Relaxed structures from a DFT study of these cases:
- SiCl4 adsorbed on dried amorphous SiO2, with strained, exposed Si and 1.4 free OH per nm²
- the reaction SiCl4 → SiCl3* + Cl* (opening one of the surface's Si-O bonds) on dried amorphous SiO2, with strained, exposed Si and 1.4 free OH per nm²
- the reaction SiCl4 → SiCl3* + Cl* on dried amorphous SiO2, with strained, exposed Si and 1.4 free OH per nm²

They can include metastable forms and reference structures, such as a clean host or a free molecule. Learned potentials proposed many of the starting structures, and made any amorphous part.

A slab (Cl4H8O58Si30), relaxed in r2SCAN+rVV10 with the first 34 atoms held:
100
Lattice="12.0481 0 0 -0.1842 12.0409 0 0 0 27.5" pbc="T T F"
H 6.495 8.504 6
H 1.397 2.37 6.221
H 5.891 4.253 6.189
H 11.44 11.547 6.236
O 0.269 11.59 6.618
O 0.771 2.226 6.933
O 8.161 3.645 7.092
H 10.634 4.226 7.212
Si 6.606 3.958 7.436
Si 6.571 8.685 7.449
Si 0.771 0.764 7.654
O 7.192 10.182 7.744
H 2.94 4.14 7.884
Si 9.444 3.98 8.027
O 5.941 2.668 8.148
O 7.549 7.546 8.092
O 5.076 8.57 8.086
O 2.237 0.405 8.21
O 6.488 5.182 8.481
O 9.145 0.083 8.704
O 11.695 0.874 8.784
O 9.067 5.368 8.81
O 3.884 10.753 8.875
O 9.703 2.679 8.951
Si 7.654 6.183 8.968
Si 7.948 10.878 9
Si 3.326 0.06 9.346
Si 10.2 1.178 9.301
Si 4.285 9.267 9.312
O 8.806 9.659 9.647
O 2.968 8.441 9.835
O 6.863 11.426 10.101
O 5.329 9.28 10.562
O 2.308 11.819 10.685
Si 2.975 4.294 9.356
O 3.065 5.886 9.525
Si 5.341 2.508 9.636
O 4.484 1.143 9.653
O 4.332 3.699 10.006
O 1.743 3.643 10.21
O 7.391 6.404 10.552
Si 2.861 7.042 10.605
O 6.588 2.657 10.655
O 10.47 1.075 10.868
O 1.402 6.806 11.275
Si 9.111 9.528 11.277
O 9.176 3.245 11.533
O 4.096 7.124 11.668
O 10.527 10.166 11.731
Si 7.073 11.625 11.68
O 8.119 0.938 11.837
Si 7.742 2.517 11.754
Si 1.368 3.323 11.769
O 9.015 7.996 11.785
Si 10.457 2.294 11.923
O 11.811 3.153 11.885
Si 7.739 7.008 12.012
Si 5.051 8.421 11.955
O 7.955 10.338 12.084
Si 2.033 0.297 12.163
O 2.098 1.937 12.23
O 6.455 7.871 12.525
O 0.318 11.913 12.501
O 5.797 11.93 12.644
O 1.772 4.635 12.678
Si 1.2 6.176 12.76
O 4.319 9.391 13.012
Si 11.343 10.758 13.012
O 8.06 5.894 13.143
O 7.248 2.958 13.199
O 10.202 1.584 13.332
O 2.831 11.642 13.256
O 11.742 6.133 13.359
O 0.232 9.552 13.557
O 1.951 7.308 13.685
Si 3.618 10.442 14.023
Si 9.341 0.514 14.24
Cl 4.72 4.795 14.203
O 10.268 11.322 14.152
Si 6.27 0.085 14.277
O 7.701 11.709 14.311
Si 1.213 8.583 14.418
Si 7.564 2.645 14.762
Si 8.267 5.696 14.763
O 2.482 9.562 14.87
O 4.864 11.175 14.864
O 6.27 1.578 14.989
Si 11.395 6.368 14.956
O 9.783 6.226 15.087
O 8.831 1.724 15.266
O 7.907 4.165 15.268
O 0.116 7.79 15.382
O 7.221 6.599 15.608
H 7.304 7.553 15.551
Cl 2.575 2.909 15.842
O -0.062 5.186 15.887
Si 3.951 4.378 16.017
H 0.803 5.319 16.284
Cl 3.049 6.053 16.756
Cl 5.376 3.829 17.337

A slab (Cl4H8O58Si30), relaxed in r2SCAN+rVV10 with the first 34 atoms held:
100
Lattice="12.0481 0 0 -0.1842 12.0409 0 0 0 27.5" pbc="T T F"
H 6.495 8.504 6
H 1.397 2.37 6.221
H 5.891 4.253 6.189
H 11.44 11.547 6.236
O 0.269 11.59 6.618
O 0.771 2.226 6.933
O 8.161 3.645 7.092
H 10.634 4.226 7.212
Si 6.606 3.958 7.436
Si 6.571 8.685 7.449
Si 0.771 0.764 7.654
O 7.192 10.182 7.744
H 2.94 4.14 7.884
Si 9.444 3.98 8.027
O 5.941 2.668 8.148
O 7.549 7.546 8.092
O 5.076 8.57 8.086
O 2.237 0.405 8.21
O 6.488 5.182 8.481
O 9.145 0.083 8.704
O 11.695 0.874 8.784
O 9.067 5.368 8.81
O 3.884 10.753 8.875
O 9.703 2.679 8.951
Si 7.654 6.183 8.968
Si 7.948 10.878 9
Si 3.326 0.06 9.346
Si 10.2 1.178 9.301
Si 4.285 9.267 9.312
O 8.806 9.659 9.647
O 2.968 8.441 9.835
O 6.863 11.426 10.101
O 5.329 9.28 10.562
O 2.308 11.819 10.685
Si 3.092 4.315 9.328
O 3.158 5.905 9.498
Si 5.37 2.486 9.628
O 4.47 1.152 9.663
O 4.436 3.729 10.015
O 1.875 3.614 10.123
O 6.688 2.549 10.542
O 7.343 6.397 10.546
Si 2.865 7.034 10.586
O 10.439 1.155 10.894
O 1.385 6.753 11.19
Si 9.08 9.454 11.261
O 11.792 3.393 11.444
Si 1.355 3.358 11.632
O 10.531 10.046 11.601
O 9.119 3.253 11.686
O 4.058 7.132 11.687
Si 7.105 11.578 11.716
Si 7.712 2.439 11.753
Si 10.544 2.469 11.835
O 8.958 7.935 11.794
O 8.144 0.888 11.901
Si 7.663 6.969 12.027
Si 5 8.439 11.971
Si 1.937 0.3 12.101
O 7.987 10.299 12.121
O 1.93 1.935 12.188
O 0.239 11.849 12.272
O 6.402 7.872 12.543
O 1.764 4.606 12.612
Si 1.142 6.123 12.671
Si 11.317 10.707 12.841
O 5.894 11.759 12.799
O 4.208 9.404 13.005
O 6.938 2.847 13.086
O 7.959 5.818 13.13
O 11.663 6.034 13.219
O 2.62 11.595 13.235
O 10.841 2.029 13.36
O 0.119 9.506 13.501
O 1.834 7.261 13.619
O 10.291 11.476 13.867
Si 3.368 10.38 14.005
Si 10.261 0.952 14.407
Si 1.048 8.491 14.363
Si 5.831 11.891 14.445
Si 7.465 2.408 14.554
O 8.73 1.384 14.67
Si 8.222 5.45 14.713
Si 11.345 6.2 14.832
O 2.287 9.47 14.852
O 4.443 11.199 14.926
O 6.245 1.38 15.012
O 9.757 5.932 15.025
O 7.03 10.962 15.038
O 7.959 3.862 15.118
O -0.061 7.668 15.273
O 0.137 5.127 15.707
O 7.178 6.204 15.678
H 11.873 4.221 15.76
H 7.22 7.155 15.796
Cl 9.14 9.105 15.927
Cl 11.307 1.164 16.137
Si 7.524 10.241 16.376
Cl 6.066 9.021 17.093
Cl 8.015 11.601 17.787

A slab (Cl4H8O58Si30), relaxed in r2SCAN+rVV10 with the first 34 atoms held:
100
Lattice="12.0481 0 0 -0.1842 12.0409 0 0 0 27.5" pbc="T T F"
H 6.495 8.504 6
H 1.397 2.37 6.221
H 5.891 4.253 6.189
H 11.44 11.547 6.236
O 0.269 11.59 6.618
O 0.771 2.226 6.933
O 8.161 3.645 7.092
H 10.634 4.226 7.212
Si 6.606 3.958 7.436
Si 6.571 8.685 7.449
Si 0.771 0.764 7.654
O 7.192 10.182 7.744
H 2.94 4.14 7.884
Si 9.444 3.98 8.027
O 5.941 2.668 8.148
O 7.549 7.546 8.092
O 5.076 8.57 8.086
O 2.237 0.405 8.21
O 6.488 5.182 8.481
O 9.145 0.083 8.704
O 11.695 0.874 8.784
O 9.067 5.368 8.81
O 3.884 10.753 8.875
O 9.703 2.679 8.951
Si 7.654 6.183 8.968
Si 7.948 10.878 9
Si 3.326 0.06 9.346
Si 10.2 1.178 9.301
Si 4.285 9.267 9.312
O 8.806 9.659 9.647
O 2.968 8.441 9.835
O 6.863 11.426 10.101
O 5.329 9.28 10.562
O 2.308 11.819 10.685
Si 2.976 4.294 9.355
O 3.067 5.886 9.522
Si 5.34 2.507 9.635
O 4.484 1.143 9.652
O 4.332 3.698 10.007
O 1.743 3.641 10.207
O 7.391 6.405 10.551
Si 2.86 7.041 10.603
O 6.589 2.654 10.651
O 10.471 1.077 10.869
O 1.403 6.801 11.272
Si 9.109 9.526 11.279
O 9.174 3.247 11.535
O 4.093 7.122 11.667
O 10.526 10.163 11.735
Si 7.072 11.625 11.681
O 8.12 0.94 11.84
Si 7.739 2.518 11.754
Si 1.369 3.323 11.766
O 9.012 7.995 11.784
Si 10.456 2.298 11.921
O 11.811 3.158 11.887
Si 7.738 7.006 12.013
Si 5.05 8.42 11.954
O 7.953 10.338 12.084
Si 2.031 0.293 12.163
O 2.094 1.934 12.23
O 6.447 7.857 12.525
O 0.315 11.91 12.5
O 5.795 11.932 12.642
O 1.778 4.632 12.677
Si 1.204 6.173 12.759
O 4.317 9.389 13.012
Si 11.34 10.756 13.016
O 8.062 5.88 13.134
O 7.235 2.962 13.195
O 10.206 1.598 13.336
O 11.741 6.129 13.347
O 2.826 11.638 13.256
O 0.228 9.554 13.569
O 1.951 7.308 13.681
Si 3.616 10.439 14.025
O 10.266 11.333 14.149
Si 9.337 0.52 14.235
Si 6.266 0.084 14.276
Cl 4.695 4.957 14.334
O 7.7 11.722 14.306
Si 1.211 8.578 14.422
Si 7.551 2.649 14.758
Si 8.275 5.706 14.754
Si 11.409 6.358 14.947
O 2.481 9.558 14.872
O 4.858 11.178 14.862
O 6.263 1.58 14.988
O 9.804 6.16 15.105
O 8.829 1.738 15.261
O 7.889 4.172 15.265
O 0.111 7.776 15.376
H 6.412 6.704 15.452
O 7.363 6.758 15.576
Cl 2.568 2.936 15.828
O 0.09 5.237 15.866
H 11.697 4.391 15.961
Si 3.886 4.437 16.126
Cl 3.018 6.068 16.932
Cl 5.341 3.807 17.384

A slab (Cl4H8O58Si30), relaxed in r2SCAN+rVV10 with the first 34 atoms held:
100
Lattice="12.0481 0 0 -0.1842 12.0409 0 0 0 27.5" pbc="T T F"
H 6.495 8.504 6
H 1.397 2.37 6.221
H 5.891 4.253 6.189
H 11.44 11.547 6.236
O 0.269 11.59 6.618
O 0.771 2.226 6.933
O 8.161 3.645 7.092
H 10.634 4.226 7.212
Si 6.606 3.958 7.436
Si 6.571 8.685 7.449
Si 0.771 0.764 7.654
O 7.192 10.182 7.744
H 2.94 4.14 7.884
Si 9.444 3.98 8.027
O 5.941 2.668 8.148
O 7.549 7.546 8.092
O 5.076 8.57 8.086
O 2.237 0.405 8.21
O 6.488 5.182 8.481
O 9.145 0.083 8.704
O 11.695 0.874 8.784
O 9.067 5.368 8.81
O 3.884 10.753 8.875
O 9.703 2.679 8.951
Si 7.654 6.183 8.968
Si 7.948 10.878 9
Si 3.326 0.06 9.346
Si 10.2 1.178 9.301
Si 4.285 9.267 9.312
O 8.806 9.659 9.647
O 2.968 8.441 9.835
O 6.863 11.426 10.101
O 5.329 9.28 10.562
O 2.308 11.819 10.685
Si 3.088 4.312 9.33
O 3.149 5.903 9.506
Si 5.371 2.487 9.629
O 4.471 1.152 9.663
O 4.434 3.728 10.015
O 1.871 3.614 10.13
O 6.689 2.554 10.544
O 7.341 6.398 10.545
Si 2.864 7.036 10.59
O 10.441 1.152 10.893
O 1.383 6.768 11.2
Si 9.084 9.45 11.257
O 11.789 3.388 11.456
Si 1.351 3.356 11.639
O 10.541 10.033 11.584
O 9.123 3.247 11.697
O 4.057 7.134 11.691
Si 7.111 11.575 11.717
Si 7.714 2.438 11.755
Si 10.546 2.456 11.849
O 8.96 7.931 11.793
O 8.144 0.887 11.897
Si 7.663 6.967 12.027
Si 5.002 8.44 11.971
Si 1.937 0.301 12.102
O 7.995 10.297 12.118
O 1.932 1.935 12.191
O 0.242 11.843 12.27
O 6.403 7.872 12.543
O 1.76 4.61 12.615
Si 1.138 6.127 12.674
Si 11.316 10.699 12.828
O 5.904 11.752 12.807
O 4.21 9.405 13.007
O 6.937 2.841 13.089
O 7.955 5.813 13.127
O 11.662 6.049 13.229
O 2.625 11.598 13.234
O 10.849 2.001 13.365
O 0.125 9.497 13.484
O 1.839 7.247 13.641
O 10.276 11.455 13.843
Si 3.373 10.385 14.004
Si 10.265 0.928 14.413
Si 1.052 8.497 14.359
Si 5.839 11.891 14.452
Si 7.475 2.405 14.555
O 8.734 1.376 14.667
Si 8.222 5.45 14.711
Si 11.332 6.216 14.838
O 2.29 9.473 14.85
O 4.447 11.201 14.929
O 6.251 1.379 15.017
O 9.745 5.968 15.02
O 7.963 3.863 15.115
O 7.032 10.959 15.055
O -0.051 7.682 15.286
O -0.001 5.054 15.711
O 7.169 6.201 15.671
H 7.215 7.152 15.795
Cl 9.157 9.145 16.001
H 0.862 5.224 16.089
Cl 11.292 1.058 16.151
Si 7.511 10.252 16.406
Cl 6.059 9 17.087
Cl 7.932 11.621 17.83

A slab (Cl4H8O58Si30), relaxed in r2SCAN+rVV10 with the first 34 atoms held:
100
Lattice="12.0481 0 0 -0.1842 12.0409 0 0 0 27.5" pbc="T T F"
H 6.495 8.504 6
H 1.397 2.37 6.221
H 5.891 4.253 6.189
H 11.44 11.547 6.236
O 0.269 11.59 6.618
O 0.771 2.226 6.933
O 8.161 3.645 7.092
H 10.634 4.226 7.212
Si 6.606 3.958 7.436
Si 6.571 8.685 7.449
Si 0.771 0.764 7.654
O 7.192 10.182 7.744
H 2.94 4.14 7.884
Si 9.444 3.98 8.027
O 5.941 2.668 8.148
O 7.549 7.546 8.092
O 5.076 8.57 8.086
O 2.237 0.405 8.21
O 6.488 5.182 8.481
O 9.145 0.083 8.704
O 11.695 0.874 8.784
O 9.067 5.368 8.81
O 3.884 10.753 8.875
O 9.703 2.679 8.951
Si 7.654 6.183 8.968
Si 7.948 10.878 9
Si 3.326 0.06 9.346
Si 10.2 1.178 9.301
Si 4.285 9.267 9.312
O 8.806 9.659 9.647
O 2.968 8.441 9.835
O 6.863 11.426 10.101
O 5.329 9.28 10.562
O 2.308 11.819 10.685
Si 2.977 4.294 9.355
O 3.071 5.886 9.522
Si 5.341 2.507 9.636
O 4.484 1.142 9.652
O 4.333 3.698 10.006
O 1.744 3.643 10.208
O 7.391 6.405 10.552
Si 2.862 7.041 10.603
O 6.589 2.651 10.653
O 10.467 1.073 10.869
O 1.403 6.8 11.27
Si 9.112 9.528 11.277
O 9.174 3.244 11.533
O 4.097 7.123 11.666
O 10.528 10.166 11.729
Si 7.072 11.624 11.68
O 8.119 0.937 11.847
Si 7.74 2.516 11.756
Si 1.369 3.324 11.766
O 9.015 7.997 11.784
Si 10.456 2.294 11.921
O 11.811 3.153 11.884
Si 7.738 7.01 12.011
Si 5.049 8.421 11.955
O 7.956 10.338 12.084
Si 2.033 0.296 12.163
O 2.097 1.936 12.228
O 6.455 7.873 12.525
O 0.315 11.916 12.499
O 5.795 11.928 12.642
O 1.768 4.633 12.677
Si 1.199 6.175 12.757
O 4.315 9.39 13.011
Si 11.342 10.76 13.01
O 8.062 5.898 13.143
O 7.244 2.964 13.198
O 10.205 1.595 13.337
O 11.735 6.132 13.346
O 2.828 11.64 13.256
O 0.229 9.559 13.562
O 1.943 7.314 13.675
Si 3.613 10.439 14.024
O 10.262 11.328 14.145
Si 9.334 0.517 14.232
Cl 4.701 4.779 14.213
Si 6.264 0.082 14.276
O 7.697 11.71 14.312
Si 1.208 8.581 14.419
Si 7.552 2.646 14.762
Si 8.259 5.696 14.761
Si 11.398 6.37 14.944
O 2.477 9.561 14.871
O 4.861 11.172 14.863
O 6.264 1.577 14.984
O 9.786 6.2 15.095
O 8.827 1.729 15.262
O 7.911 4.164 15.27
O 0.101 7.787 15.371
H 7.26 7.553 15.516
O 7.219 6.6 15.609
Cl 2.546 2.968 15.903
O 0.067 5.255 15.875
H 11.698 4.395 15.954
Si 3.93 4.442 16.051
Cl 3.113 6.143 16.766
Cl 5.37 3.839 17.343

A slab (Cl4H8O58Si30), relaxed in r2SCAN+rVV10 with the first 34 atoms held:
100
Lattice="12.0481 0 0 -0.1842 12.0409 0 0 0 27.5" pbc="T T F"
H 6.495 8.504 6
H 1.397 2.37 6.221
H 5.891 4.253 6.189
H 11.44 11.547 6.236
O 0.269 11.59 6.618
O 0.771 2.226 6.933
O 8.161 3.645 7.092
H 10.634 4.226 7.212
Si 6.606 3.958 7.436
Si 6.571 8.685 7.449
Si 0.771 0.764 7.654
O 7.192 10.182 7.744
H 2.94 4.14 7.884
Si 9.444 3.98 8.027
O 5.941 2.668 8.148
O 7.549 7.546 8.092
O 5.076 8.57 8.086
O 2.237 0.405 8.21
O 6.488 5.182 8.481
O 9.145 0.083 8.704
O 11.695 0.874 8.784
O 9.067 5.368 8.81
O 3.884 10.753 8.875
O 9.703 2.679 8.951
Si 7.654 6.183 8.968
Si 7.948 10.878 9
Si 3.326 0.06 9.346
Si 10.2 1.178 9.301
Si 4.285 9.267 9.312
O 8.806 9.659 9.647
O 2.968 8.441 9.835
O 6.863 11.426 10.101
O 5.329 9.28 10.562
O 2.308 11.819 10.685
Si 2.974 4.295 9.355
O 3.061 5.887 9.524
Si 5.338 2.508 9.634
O 4.484 1.143 9.652
O 4.33 3.699 10.005
O 1.739 3.643 10.205
O 6.589 2.653 10.648
O 7.395 6.404 10.553
Si 2.859 7.042 10.606
O 10.468 1.08 10.869
O 1.404 6.806 11.283
Si 9.11 9.526 11.279
O 9.169 3.25 11.542
O 4.093 7.12 11.667
O 10.525 10.167 11.73
Si 7.073 11.625 11.68
O 8.118 0.941 11.844
Si 7.734 2.518 11.754
Si 1.371 3.325 11.765
O 9.012 7.995 11.788
Si 10.456 2.302 11.92
O 11.812 3.16 11.888
Si 7.736 7.008 12.017
Si 5.047 8.42 11.952
O 7.954 10.339 12.084
Si 2.033 0.297 12.162
O 2.102 1.937 12.222
O 6.446 7.862 12.523
O 0.315 11.917 12.492
O 5.797 11.928 12.643
O 1.786 4.633 12.674
Si 1.208 6.171 12.767
O 4.303 9.388 13.003
Si 11.342 10.762 13.009
O 8.055 5.884 13.144
O 7.217 2.961 13.193
O 10.207 1.597 13.333
O 2.828 11.647 13.261
O 11.743 6.119 13.353
O 0.236 9.561 13.553
O 1.947 7.306 13.696
Si 3.612 10.438 14.022
O 10.269 11.336 14.145
Si 9.338 0.522 14.232
Si 6.269 0.072 14.277
O 7.705 11.718 14.31
Si 1.204 8.583 14.419
Si 7.534 2.641 14.755
Si 8.267 5.695 14.763
O 2.476 9.561 14.872
O 4.87 11.155 14.857
O 6.261 1.565 14.995
Si 11.41 6.359 14.951
O 9.806 6.124 15.106
O 8.826 1.749 15.249
O 7.819 4.173 15.275
Cl 0.602 1.999 15.381
Cl 3.499 3.587 15.424
O 0.087 7.795 15.365
H 6.427 6.619 15.648
O 7.374 6.756 15.595
O 0.119 5.274 15.888
H 11.761 4.407 15.968
Si 2.253 2.422 16.501
Cl 3.156 0.682 16.98
Cl 1.688 3.371 18.19

A slab (Cl4H8O58Si30), relaxed in r2SCAN+rVV10 with the first 34 atoms held:
100
Lattice="12.0481 0 0 -0.1842 12.0409 0 0 0 27.5" pbc="T T F"
H 6.495 8.504 6
H 1.397 2.37 6.221
H 5.891 4.253 6.189
H 11.44 11.547 6.236
O 0.269 11.59 6.618
O 0.771 2.226 6.933
O 8.161 3.645 7.092
H 10.634 4.226 7.212
Si 6.606 3.958 7.436
Si 6.571 8.685 7.449
Si 0.771 0.764 7.654
O 7.192 10.182 7.744
H 2.94 4.14 7.884
Si 9.444 3.98 8.027
O 5.941 2.668 8.148
O 7.549 7.546 8.092
O 5.076 8.57 8.086
O 2.237 0.405 8.21
O 6.488 5.182 8.481
O 9.145 0.083 8.704
O 11.695 0.874 8.784
O 9.067 5.368 8.81
O 3.884 10.753 8.875
O 9.703 2.679 8.951
Si 7.654 6.183 8.968
Si 7.948 10.878 9
Si 3.326 0.06 9.346
Si 10.2 1.178 9.301
Si 4.285 9.267 9.312
O 8.806 9.659 9.647
O 2.968 8.441 9.835
O 6.863 11.426 10.101
O 5.329 9.28 10.562
O 2.308 11.819 10.685
Si 2.974 4.293 9.356
O 3.06 5.886 9.527
Si 5.34 2.508 9.636
O 4.483 1.144 9.653
O 4.332 3.699 10.006
O 1.743 3.639 10.21
O 7.39 6.406 10.55
Si 2.858 7.043 10.606
O 6.589 2.658 10.651
O 10.472 1.077 10.868
O 1.402 6.808 11.281
Si 9.109 9.527 11.279
O 9.175 3.247 11.535
O 4.092 7.124 11.669
O 10.525 10.163 11.735
Si 7.073 11.626 11.68
O 8.119 0.94 11.834
Si 7.741 2.518 11.752
Si 1.368 3.322 11.769
O 9.012 7.995 11.784
Si 10.457 2.296 11.923
O 11.811 3.157 11.887
Si 7.74 7.005 12.013
Si 5.051 8.421 11.954
O 7.952 10.337 12.083
Si 2.031 0.293 12.163
O 2.096 1.934 12.233
O 6.446 7.854 12.527
O 0.318 11.908 12.502
O 5.797 11.932 12.644
O 1.781 4.633 12.678
Si 1.203 6.173 12.764
O 4.321 9.389 13.014
Si 11.341 10.755 13.016
O 8.06 5.876 13.131
O 7.238 2.96 13.195
O 10.204 1.586 13.332
O 2.829 11.64 13.256
O 11.746 6.129 13.361
O 0.232 9.549 13.562
O 1.956 7.301 13.694
Si 3.62 10.442 14.024
Si 9.343 0.517 14.241
O 10.271 11.327 14.155
Si 6.271 0.086 14.277
Cl 4.711 4.933 14.315
O 7.703 11.718 14.306
Si 1.214 8.58 14.422
Si 7.563 2.649 14.758
Si 8.282 5.706 14.753
O 2.485 9.559 14.871
O 4.861 11.18 14.864
O 6.268 1.582 14.988
Si 11.406 6.357 14.96
O 9.802 6.183 15.097
O 8.832 1.733 15.263
O 7.889 4.174 15.262
H 6.418 6.752 15.369
O 0.121 7.783 15.388
O 7.357 6.756 15.566
Cl 2.592 2.892 15.804
O -0.021 5.178 15.879
Si 3.928 4.368 16.096
H 0.809 5.357 16.326
Cl 3.012 5.996 16.918
Cl 5.371 3.786 17.377
